Relaxed structures from a DFT study of BuNH2 adsorbed on bare α-MoO3(010)

They can include metastable forms and reference structures, such as a clean host or a free molecule. Learned potentials proposed many of the starting structures, and made any amorphous part.

A slab (C4H11Mo18NO54), relaxed in r2SCAN+rVV10 with the first 27 atoms held:
88
Lattice="11.0355 0 0 0 11.7096 0 0 0 27" pbc="T T F"
O 2.753 3.767 5
O 6.432 3.767 5
O 10.111 3.767 5
O 2.753 7.671 5
O 6.432 7.671 5
O 10.111 7.671 5
O 2.753 11.574 5
O 6.432 11.574 5
O 10.111 11.574 5
Mo 2.754 3.602 6.657
Mo 6.432 3.602 6.657
Mo 10.111 3.602 6.657
Mo 2.754 7.505 6.657
Mo 6.432 7.505 6.657
Mo 10.111 7.505 6.657
Mo 2.754 11.409 6.657
Mo 6.432 11.409 6.657
Mo 10.111 11.409 6.657
O 2.754 1.868 6.876
O 6.432 1.868 6.876
O 10.111 1.868 6.876
O 2.754 5.771 6.876
O 6.432 5.771 6.876
O 10.111 5.771 6.876
O 2.754 9.674 6.876
O 6.432 9.674 6.876
O 10.111 9.674 6.876
O 0.918 3.885 7.125
O 4.597 3.912 7.203
O 8.263 3.908 7.188
O 0.915 7.798 7.216
O 4.596 7.812 7.19
O 8.275 7.805 7.198
O 0.913 11.704 7.216
O 4.591 11.699 7.204
O 8.271 11.697 7.2
O 2.728 0.025 9.031
O 6.428 3.899 8.957
O 10.082 3.884 8.978
O 2.76 7.82 9.021
O 6.442 7.844 9.04
O 10.129 7.758 9.042
O 10.119 11.704 9.028
O 2.781 3.919 9.07
O 6.43 11.677 9.057
O 4.605 2.008 9.323
O 8.263 2.003 9.317
O 8.254 5.946 9.347
O 4.614 5.992 9.316
O 4.571 9.845 9.35
O 8.314 9.825 9.347
O 0.856 2.07 9.395
O 1.044 5.834 9.363
O 0.905 9.82 9.394
Mo 0.901 0.318 9.547
Mo 4.546 4.245 9.484
Mo 8.228 4.203 9.518
Mo 4.59 0.287 9.567
Mo 8.267 0.28 9.566
Mo 0.926 8.082 9.56
Mo 4.598 8.103 9.568
Mo 8.286 8.088 9.574
Mo 0.739 4.202 9.895
O 8.288 0.139 11.23
O 0.92 0.154 11.218
O 4.536 0.159 11.235
H 2.832 2.8 11.172
O 4.64 4.024 11.151
O 8.179 3.982 11.171
O 0.94 7.856 11.215
O 4.582 7.942 11.229
O 8.281 7.938 11.234
O 10.95 4.569 11.308
N 1.94 3.142 11.524
H 1.383 2.312 11.73
H 2.679 4.806 12.563
C 2.176 3.868 12.801
H 1.197 4.103 13.218
H 2.232 1.072 13.306
H 3.994 2.854 13.334
C 3.007 3.04 13.771
C 2.361 1.72 14.18
H 1.357 1.911 14.576
H 3.175 3.656 14.66
H 4.188 0.751 14.818
C 3.195 0.975 15.212
H 2.727 0.031 15.494
H 3.322 1.571 16.118

A slab (C4H11Mo18NO54), relaxed in r2SCAN+rVV10 with the first 27 atoms held:
88
Lattice="11.0355 0 0 0 11.7096 0 0 0 27" pbc="T T F"
O 2.753 3.767 5
O 6.432 3.767 5
O 10.111 3.767 5
O 2.753 7.671 5
O 6.432 7.671 5
O 10.111 7.671 5
O 2.753 11.574 5
O 6.432 11.574 5
O 10.111 11.574 5
Mo 2.754 3.602 6.657
Mo 6.432 3.602 6.657
Mo 10.111 3.602 6.657
Mo 2.754 7.505 6.657
Mo 6.432 7.505 6.657
Mo 10.111 7.505 6.657
Mo 2.754 11.409 6.657
Mo 6.432 11.409 6.657
Mo 10.111 11.409 6.657
O 2.754 1.868 6.876
O 6.432 1.868 6.876
O 10.111 1.868 6.876
O 2.754 5.771 6.876
O 6.432 5.771 6.876
O 10.111 5.771 6.876
O 2.754 9.674 6.876
O 6.432 9.674 6.876
O 10.111 9.674 6.876
O 0.919 0.002 7.22
O 4.57 0.002 7.195
O 8.275 0.003 7.152
O 0.922 3.898 7.211
O 4.594 3.9 7.212
O 8.279 3.903 7.186
O 0.915 7.793 7.197
O 4.592 7.801 7.199
O 8.271 7.798 7.195
O 6.445 0.025 8.928
O 2.777 3.853 9.035
O 6.451 3.948 9.01
O 10.133 3.911 9.04
O 2.753 7.814 9.02
O 6.424 7.806 9.031
O 10.114 7.772 9.034
O 10.069 11.706 8.954
O 2.709 11.655 9.166
O 8.272 2.067 9.322
O 4.579 5.929 9.349
O 8.284 5.928 9.348
O 0.872 9.814 9.321
O 8.28 9.823 9.316
O 4.578 9.87 9.312
O 0.905 2.007 9.365
O 4.747 2.01 9.366
O 0.949 5.912 9.364
Mo 0.833 0.26 9.542
Mo 8.195 0.317 9.507
Mo 4.622 4.2 9.537
Mo 4.592 8.141 9.543
Mo 0.937 4.177 9.559
Mo 8.291 4.191 9.572
Mo 0.912 8.086 9.56
Mo 8.273 8.1 9.561
Mo 4.539 0.307 9.764
H 2.461 1.769 11.086
O 0.668 0.069 11.2
O 8.188 0.122 11.164
O 0.974 3.981 11.222
O 4.615 4.014 11.209
O 8.274 4.036 11.233
O 0.929 7.941 11.223
O 4.576 7.981 11.204
O 8.269 7.951 11.223
O 5.27 11.547 11.207
N 3.33 1.356 11.421
H 3.933 2.154 11.623
H 2.582 11.401 12.463
C 3.086 0.632 12.689
H 4.06 0.394 13.115
H 1.303 1.73 13.174
C 2.255 1.47 13.648
H 2.775 2.415 13.848
H 1.471 11.506 14.74
C 1.988 0.737 14.957
H 2.942 0.466 15.423
H 0.194 1.833 15.482
C 1.159 1.573 15.922
H 1.671 2.504 16.173
H 0.969 1.034 16.851

A slab (C4H11Mo18NO54), relaxed in r2SCAN+rVV10 with the first 27 atoms held:
88
Lattice="11.0355 0 0 0 11.7096 0 0 0 27" pbc="T T F"
O 2.753 3.767 5
O 6.432 3.767 5
O 10.111 3.767 5
O 2.753 7.671 5
O 6.432 7.671 5
O 10.111 7.671 5
O 2.753 11.574 5
O 6.432 11.574 5
O 10.111 11.574 5
Mo 2.754 3.602 6.657
Mo 6.432 3.602 6.657
Mo 10.111 3.602 6.657
Mo 2.754 7.505 6.657
Mo 6.432 7.505 6.657
Mo 10.111 7.505 6.657
Mo 2.754 11.409 6.657
Mo 6.432 11.409 6.657
Mo 10.111 11.409 6.657
O 2.754 1.868 6.876
O 6.432 1.868 6.876
O 10.111 1.868 6.876
O 2.754 5.771 6.876
O 6.432 5.771 6.876
O 10.111 5.771 6.876
O 2.754 9.674 6.876
O 6.432 9.674 6.876
O 10.111 9.674 6.876
O 0.911 11.686 7.131
O 4.602 0.004 7.192
O 8.268 0.004 7.204
O 0.914 3.895 7.207
O 4.59 3.902 7.198
O 8.267 3.911 7.186
O 0.915 7.806 7.22
O 4.594 7.793 7.198
O 8.274 7.798 7.207
O 2.74 3.849 9.037
O 6.42 3.939 9.036
O 10.1 3.915 9.01
O 2.749 7.799 9.021
O 10.135 7.842 9.032
O 2.783 11.69 8.987
O 6.439 11.699 8.969
O 10.084 0.017 9.082
O 6.434 7.776 9.055
O 0.775 1.946 9.316
O 8.248 2.085 9.29
O 0.923 5.906 9.341
O 4.552 5.921 9.346
O 8.293 5.94 9.342
O 4.601 9.809 9.319
O 4.615 2.038 9.351
O 8.258 9.82 9.358
Mo 4.639 0.296 9.525
Mo 8.318 0.343 9.498
Mo 0.902 4.174 9.542
O 0.991 9.868 9.496
Mo 4.578 4.184 9.573
Mo 8.265 4.199 9.559
Mo 0.93 8.109 9.556
Mo 4.595 8.085 9.566
Mo 8.273 8.092 9.568
Mo 1.098 0.332 9.894
H 10.3 10.373 11.097
O 4.679 0.074 11.179
O 8.235 0.18 11.174
O 0.887 3.969 11.201
O 4.583 4.033 11.233
O 8.284 4.03 11.219
O 0.913 7.829 11.207
O 4.566 7.944 11.23
O 8.324 7.933 11.233
O 1.907 0.771 11.295
N 10.879 11.094 11.522
H 10.21 0.072 11.867
H 1.396 9.907 12.281
C 0.58 10.517 12.673
H 10.204 8.919 12.934
H 1.026 11.344 13.224
C 10.701 9.679 13.549
H 9.909 10.31 13.969
H 1.224 8.373 14.224
C 0.433 8.986 14.668
H 10.079 7.345 14.921
H 0.932 9.737 15.29
C 10.562 8.115 15.526
H 9.776 8.71 15.997
H 0.088 7.617 16.317

A slab (C4H11Mo18NO54), relaxed in r2SCAN+rVV10 with the first 27 atoms held:
88
Lattice="11.0355 0 0 0 11.7096 0 0 0 27" pbc="T T F"
O 2.753 3.767 5
O 6.432 3.767 5
O 10.111 3.767 5
O 2.753 7.671 5
O 6.432 7.671 5
O 10.111 7.671 5
O 2.753 11.574 5
O 6.432 11.574 5
O 10.111 11.574 5
Mo 2.754 3.602 6.657
Mo 6.432 3.602 6.657
Mo 10.111 3.602 6.657
Mo 2.754 7.505 6.657
Mo 6.432 7.505 6.657
Mo 10.111 7.505 6.657
Mo 2.754 11.409 6.657
Mo 6.432 11.409 6.657
Mo 10.111 11.409 6.657
O 2.754 1.868 6.876
O 6.432 1.868 6.876
O 10.111 1.868 6.876
O 2.754 5.771 6.876
O 6.432 5.771 6.876
O 10.111 5.771 6.876
O 2.754 9.674 6.876
O 6.432 9.674 6.876
O 10.111 9.674 6.876
O 0.914 3.903 7.185
O 4.594 3.901 7.192
O 8.271 3.9 7.193
O 0.918 7.809 7.202
O 4.591 7.804 7.2
O 8.271 7.803 7.188
O 0.916 11.698 7.193
O 4.592 11.703 7.199
O 8.271 11.706 7.195
O 2.759 3.894 9.02
O 6.432 3.896 9.029
O 10.106 3.893 9.024
O 2.755 7.808 9.048
O 6.435 7.801 9.023
O 10.107 7.802 9.005
O 6.433 11.704 9.029
O 10.111 11.707 9.032
O 2.753 11.699 9.056
O 0.92 2.034 9.275
O 4.591 2.023 9.331
O 8.268 2.025 9.349
O 0.916 5.916 9.306
O 4.593 5.928 9.338
O 8.272 5.928 9.336
O 8.272 9.833 9.341
O 0.898 9.839 9.43
O 4.603 9.832 9.372
Mo 0.915 4.188 9.548
Mo 0.912 0.309 9.575
Mo 4.596 0.291 9.575
Mo 8.272 0.29 9.568
Mo 4.593 4.193 9.56
Mo 8.272 4.194 9.564
Mo 0.91 8.094 9.569
Mo 4.597 8.096 9.573
Mo 8.275 8.097 9.557
O 8.272 0.122 11.227
O 4.634 0.159 11.237
O 0.881 0.26 11.238
O 0.918 4.027 11.208
O 4.587 4.026 11.219
O 8.274 4.036 11.223
O 0.837 7.818 11.207
O 4.643 7.903 11.23
O 8.288 7.928 11.216
H 0.062 9.774 12.506
N 2.689 9.952 12.54
H 3.648 9.635 12.629
H 2.713 10.957 12.675
H 1.862 8.259 13.422
H 8.703 9.589 13.405
C 0.434 9.859 13.533
C 1.86 9.339 13.585
H 0.427 10.93 13.768
H 10.525 8.058 14.213
C 9.108 9.669 14.416
C 10.529 9.122 14.474
H 2.263 9.508 14.596
H 9.083 10.724 14.697
H 8.44 9.127 15.087
H 10.91 9.186 15.499

The free adsorbate (C4H11N), relaxed in r2SCAN+rVV10:
16
C4H11N
C 0.591 -1.448 1.592
C -0.251 -0.694 0.572
C 0.395 0.611 0.123
C -0.442 1.406 -0.88
N -0.678 0.776 -2.177
H 1.572 -1.696 1.181
H 0.754 -0.844 2.487
H 0.114 -2.38 1.9
H -0.424 -1.337 -0.297
H -1.238 -0.477 0.995
H 1.378 0.399 -0.317
H 0.582 1.239 1.003
H -1.419 1.628 -0.438
H 0.037 2.371 -1.064
H 0.205 0.545 -2.618
H -1.178 -0.097 -2.061
